Relaxed structures: amorphous Hf65Y35 oxide

A learned potential made each cell by melting and quenching, and DFT then relaxed it at 0 K.

A cell of the glass, with its volume free (Hf22O62Y12), relaxed in r2SCAN+rVV10:
96
Lattice="10.7752 0 0 0 10.7752 0 0 0 10.7752" pbc="T T T"
Hf 5.779 3.801 0.082
O 10.091 10.548 0.182
O 1.966 2.861 0.435
O 1.431 6.02 0.392
O 7.247 2.311 0.508
O 10 2.485 0.542
O 9.707 7.855 0.577
O 4.55 9.408 0.561
O 3.914 4.577 0.714
Hf 0.393 4.219 0.778
O 7.611 10.654 0.847
Y 5.514 0.687 1.048
Y 8.076 6.311 1.16
Y 0.741 1.028 1.517
O 6.788 4.638 1.765
O 9.623 4.926 1.826
Hf 8.862 9.386 1.771
O 5.139 2.752 1.903
Y 1.091 8.031 1.862
O 2.951 0.959 2.023
O 7.009 8.169 2.012
Hf 3.192 3.058 2.192
Y 8.465 3.072 2.238
Hf 4.96 8.419 2.378
O 10.759 9.824 2.543
O 1.14 3.345 2.669
O 4.774 6.433 2.678
O 9.273 7.518 3.049
O 2.949 8.821 2.979
O 5.253 10.462 2.997
O 9.941 1.538 3.083
O 1.163 6.442 3.263
Hf 5.68 4.65 3.413
O 8.336 10.057 3.717
O 3.572 4.452 3.755
Hf 3.234 0.055 3.861
O 7.04 2.727 3.86
O 3.77 2.024 4.12
O 7.249 5.634 4.206
O 1.327 0.76 4.338
Hf 0.33 2.72 4.406
O 9.819 4.313 4.4
Hf 10.214 6.323 4.359
Y 3.049 6.604 4.376
Y 7.426 7.867 4.419
O 5.179 8.137 4.464
Hf 10.233 10.518 4.543
Y 6.585 0.555 4.613
O 0.559 8.918 5.093
O 4.466 10.713 5.517
O 9.758 1.789 5.57
Y 7.92 3.834 5.585
O 5.503 4.22 5.561
Hf 3.669 3.265 5.68
O 0.951 6.306 5.792
O 9.034 7.251 5.802
O 1.613 3.313 5.872
O 6.84 9.533 6.042
O 3.099 7.993 6.134
Hf 4.887 8.919 6.401
O 9.412 10.197 6.422
O 7.179 1.72 6.461
O 3.364 5.2 6.534
Hf 1.216 8.176 6.805
O 9.957 4.318 7.19
Hf 1.109 4.83 7.189
O 5.956 7.305 7.16
Hf 9.026 1.169 7.316
O 4.041 2.214 7.33
Hf 5.31 5.457 7.313
O 7.178 4.8 7.376
Y 8.285 8.505 7.524
Y 5.814 1.044 8.033
O 2.069 9.596 8.001
O 1.358 6.578 8.324
O 10.456 8.639 8.328
O 4.793 9.884 8.31
O 7.886 0.007 8.705
O 10.548 1.133 8.67
O 8.296 2.597 8.809
O 2.044 4.12 8.837
Hf 8.614 4.677 8.759
O 8.827 6.774 8.882
O 4.8 4.658 9.093
Y 2.874 2.16 9.263
Hf 0.58 10.198 9.321
O 3.839 7.272 9.452
Hf 10.689 7.04 9.723
Hf 3.434 9.183 9.666
O 10.289 4.984 9.906
Hf 3.045 5.548 9.921
O 4.982 1.926 9.964
O 2.24 0.255 10.147
O 7.268 5.028 10.22
Hf 8.663 1.188 10.313
O 1.427 8.564 10.45

A cell of the glass, with its volume free (Hf22O62Y12), relaxed in r2SCAN+rVV10:
96
Lattice="10.8272 0 0 0 10.8272 0 0 0 10.8272" pbc="T T T"
O 8.337 4.869 0.012
Y 1.294 8.07 0.238
Hf 7.96 6.843 0.447
O 3.474 7.068 0.415
Y 10.611 0.915 0.497
Hf 4.18 3.569 0.464
Hf 7.883 2.99 0.649
Hf 7.102 10.397 0.596
Y 0.144 4.738 0.981
O 2.158 3.772 1.43
Hf 4.478 8.496 1.394
O 2.693 9.46 1.357
O 6.792 1.426 1.461
O 6.237 7.017 1.612
O 8.915 10.568 1.568
O 9.728 2.969 1.668
O 1.098 6.574 1.869
O 4.071 2.078 2.048
O 4.916 4.64 2.145
O 6.09 9.69 2.2
O 8.732 6.671 2.312
O 0.841 0.81 2.438
O 7.322 3.726 2.582
Y 3.036 5.853 2.828
O 0.1 8.93 2.878
Hf 5.773 2.361 2.995
Hf 2.205 2.268 3.09
O 10.606 4.939 3.347
Hf 6.419 5.867 3.294
Hf 10.431 7.044 3.334
O 3.832 8.016 3.255
Y 2.14 9.64 3.441
Hf 9.882 10.757 3.4
Hf 9.136 3.582 3.695
O 2.71 4.093 4.136
Hf 6.594 9.719 4.109
O 2.981 0.768 4.226
O 9.1 1.653 4.192
O 6.358 0.962 4.358
O 0.687 2.693 4.37
O 6.499 7.701 4.412
O 4.771 5.937 4.517
O 8.508 9.788 4.513
O 7.853 5.073 4.573
O 1.463 6.549 4.648
O 5.393 3.203 4.777
O 9.595 7.293 5.139
O 0.198 10.585 5.059
Hf 0.935 4.587 5.213
O 5.142 9.722 5.427
O 2.841 8.688 5.613
O 9.81 3.945 5.694
Hf 4.753 7.751 5.652
Y 4.083 4.46 5.977
Y 10.544 1.707 6.065
Hf 6.146 1.988 6.214
Hf 8.768 5.791 6.287
Y 3.247 10.777 6.264
Y 9.586 9.177 6.389
Hf 1.695 7.358 6.707
O 2.072 3.961 6.755
O 0.213 5.929 6.82
O 3.528 6.449 6.88
O 7.959 1.984 7.032
O 6.903 6.261 7.031
O 1.671 1.266 7.175
O 5.586 3.568 7.334
O 0.762 9.012 7.273
O 4.929 0.903 7.354
O 7.689 9.775 7.517
O 10.02 0.252 7.737
O 5.211 8.202 7.695
O 9.069 7.433 7.826
O 8.951 4.82 8.119
Hf 7.093 7.955 8.325
Hf 8.209 0.672 8.449
O 3.019 10.113 8.567
Hf 1.046 10.636 8.599
Y 2.097 3.099 8.785
Y 6.886 4.592 8.772
Hf 10.489 5.992 8.832
O 1.645 7.053 8.874
Y 3.96 6.714 9.144
Hf 4.562 0.309 9.344
O 6.583 0.506 9.625
O 3.648 4.616 9.639
O 0.968 1.523 9.706
O 0.549 4.434 9.675
O 6.409 6.538 9.698
O 3.736 1.929 10.052
O 8.796 1.665 10.17
O 7.756 8.702 10.334
O 0.301 9.844 10.282
O 6.1 3.458 10.58
O 10.097 6.837 10.634
O 5.091 9.695 10.679
